Relaxed surfaces of CaNi2O4 (P21/m)

Miller indices refer to the conventional cell with roughly a = 5.5 Å, b = 4.1 Å, c = 6.8 Å, beta = 101.4°. A slab's termination, or an adsorbate's site, needn't be the most stable one. Unless it was free, the lattice is the bulk crystal's, which may come from another functional.

A (010) slab (8 Ca, 16 Ni and 32 O atoms), relaxed in r2SCAN:
56
Lattice="5.4847 0 0 -1.3487 6.6838 0 0 0 29.4823" pbc="T T F"
O 3.452 6.237 7.469
O 0.716 6.267 7.486
Ni 0.697 0.811 7.559
Ni 3.426 0.83 7.636
O 2.049 2.098 7.627
O 4.816 2.095 7.636
Ca 3.443 3.904 7.623
Ni 0.718 5.874 9.541
O 0.698 0.501 9.587
O 3.411 0.479 9.605
Ca 0.7 2.804 9.564
O -0.712 4.614 9.558
O 2.143 4.591 9.563
Ni 3.447 5.937 9.56
Ni 0.697 0.745 11.639
O 2.009 2.083 11.646
O 4.849 2.073 11.644
Ca 3.437 3.882 11.641
O 0.723 6.183 11.647
O 3.442 6.181 11.646
Ni 3.42 0.801 11.651
O 0.697 0.483 13.706
O 3.414 0.474 13.71
Ca 0.701 2.783 13.709
O -0.71 4.59 13.71
O 2.135 4.571 13.707
Ni 0.719 5.856 13.707
Ni 3.443 5.916 13.711
Ni 0.696 0.739 15.771
Ni 3.42 0.798 15.775
O 2.004 2.083 15.775
O 4.849 2.065 15.773
Ca 3.438 3.872 15.773
O 0.725 6.18 15.772
O 3.442 6.171 15.777
O 0.697 0.473 17.836
O 3.416 0.472 17.835
Ca 0.702 2.773 17.841
O -0.71 4.582 17.838
O 2.13 4.572 17.836
Ni 0.719 5.854 17.832
Ni 3.442 5.91 17.843
Ni 0.693 0.717 19.922
Ni 3.422 0.781 19.941
O 4.851 2.041 19.925
O 1.997 2.064 19.92
Ca 3.44 3.85 19.919
O 0.728 6.175 19.878
O 3.442 6.154 19.895
O -0.677 4.559 21.846
Ni 0.713 5.825 21.846
Ca 0.696 2.75 21.86
O 2.09 4.556 21.855
Ni 3.443 5.844 21.924
O 0.687 0.418 22.013
O 3.423 0.387 21.996
